Relaxed crystal structures

Sn5Se6 (C2/m), relaxed in optB86b-vdW:
{"group": "C2/m", "cell": {"a": 7.18, "b": 12.427, "c": 7.19, "beta": 109.35}, "sites": [["Sn", "2a", 0, 0, 0], ["Sn", "4g", 0, 0.3305, 0], ["Sn", "4h", 0, 0.1631, 0.5], ["Se", "4i", 0.2444, 0, 0.7436], ["Se", "8j", 0.247, 0.1678, 0.2488]]}

Ag4SnSe5 (I4/m), relaxed in optB86b-vdW:
{"group": "I4/m", "cell": {"a": 8.801, "c": 5.544}, "sites": [["Ag", "8h", 0.2065, 0.3926, 0], ["Sn", "2a", 0, 0, 0], ["Se", "2b", 0, 0, 0.5], ["Se", "8h", 0.085, 0.6993, 0]]}

Ag4SnSe5 (P1), no spin, relaxed in optB86b-vdW:
{"group": "P1", "cell": {"a": 7.715, "b": 6.504, "c": 5.687, "alpha": 74.13, "beta": 64.31, "gamma": 73.17}, "sites": [["Sn", "1a", 0, 0, 0], ["Ag", "1a", 0.7179, 0.8507, 0.6765], ["Ag", "1a", 0.1578, 0.564, 0.5993], ["Ag", "1a", 0.8178, 0.4185, 0.5403], ["Ag", "1a", 0.4898, 0.1751, 0.0245], ["Se", "1a", 0.3103, 0.8179, 0.1341], ["Se", "1a", 0.6785, 0.1908, 0.3339], ["Se", "1a", 0.8676, 0.6714, 1.0276], ["Se", "1a", 0.1587, 0.1869, 0.514], ["Se", "1a", 0.4428, 0.5844, 0.7773]]}

SrSn3Se4 (Pm), relaxed in optB86b-vdW:
{"group": "Pm", "cell": {"a": 4.31, "b": 4.296, "c": 12.213, "beta": 90.09}, "sites": [["Sr", "1a", 0, 0, 0], ["Sn", "1a", -0.0025, 0, 0.4996], ["Sn", "1b", 0.4857, 0.5, 0.7523], ["Sn", "1b", 0.49, 0.5, 0.2571], ["Se", "1a", 0.0171, 0, 0.2542], ["Se", "1a", 1.0157, 0, 0.7461], ["Se", "1b", 0.499, 0.5, 0.9946], ["Se", "1b", 0.5091, 0.5, 0.4958]]}

SrSn3Se4 (R-3m), relaxed in optB86b-vdW:
{"group": "R-3m", "cell": {"a": 4.307, "c": 42.228}, "sites": [["Sr", "3a", 0, 0, 0], ["Sn", "3b", 0, 0, 0.5], ["Sn", "6c", 0, 0, 0.2481], ["Se", "6c", 0, 0, 0.1259], ["Se", "6c", 0, 0, 0.3767]]}

SrSn3Se4 (P4/mmm), no spin, relaxed in optB86b-vdW:
{"group": "P4/mmm", "cell": {"a": 4.294, "c": 12.188}, "sites": [["Sr", "1a", 0, 0, 0], ["Sn", "1b", 0, 0, 0.5], ["Sn", "2h", 0.5, 0.5, 0.2524], ["Se", "2g", 0, 0, 0.254], ["Se", "1c", 0.5, 0.5, 0], ["Se", "1d", 0.5, 0.5, 0.5]]}

Ca3SnSe4 (P4/mmm), relaxed in optB86b-vdW:
{"group": "P4/mmm", "cell": {"a": 4.194, "c": 11.905}, "sites": [["Ca", "1a", 0, 0, 0], ["Ca", "2h", 0.5, 0.5, 0.2491], ["Sn", "1b", 0, 0, 0.5], ["Se", "1c", 0.5, 0.5, 0], ["Se", "1d", 0.5, 0.5, 0.5], ["Se", "2g", 0, 0, 0.2471]]}

Ca3SnSe4 (R-3m), relaxed in optB86b-vdW:
{"group": "R-3m", "cell": {"a": 4.194, "c": 41.38}, "sites": [["Sn", "3a", 0, 0, 0], ["Ca", "3b", 0, 0, 0.5], ["Ca", "6c", 0, 0, 0.2486], ["Se", "6c", 0, 0, 0.1257], ["Se", "6c", 0, 0, 0.3773]]}

Sn3Se4 (R-3m), relaxed in optB86b-vdW:
{"group": "R-3m", "cell": {"a": 4.065, "c": 39.136}, "sites": [["Sn", "3a", 0, 0, 0], ["Sn", "6c", 0, 0, 0.2398], ["Se", "6c", 0, 0, 0.1315], ["Se", "6c", 0, 0, 0.3767]]}

Sn5Se6 (R-3m), relaxed in optB86b-vdW:
{"group": "R-3m", "cell": {"a": 4.129, "c": 59.856}, "sites": [["Sn", "3a", 0, 0, 0], ["Sn", "6c", 0, 0, 0.2733], ["Sn", "6c", 0, 0, 0.4547], ["Se", "6c", 0, 0, 0.0868], ["Se", "6c", 0, 0, 0.1878], ["Se", "6c", 0, 0, 0.3621]]}
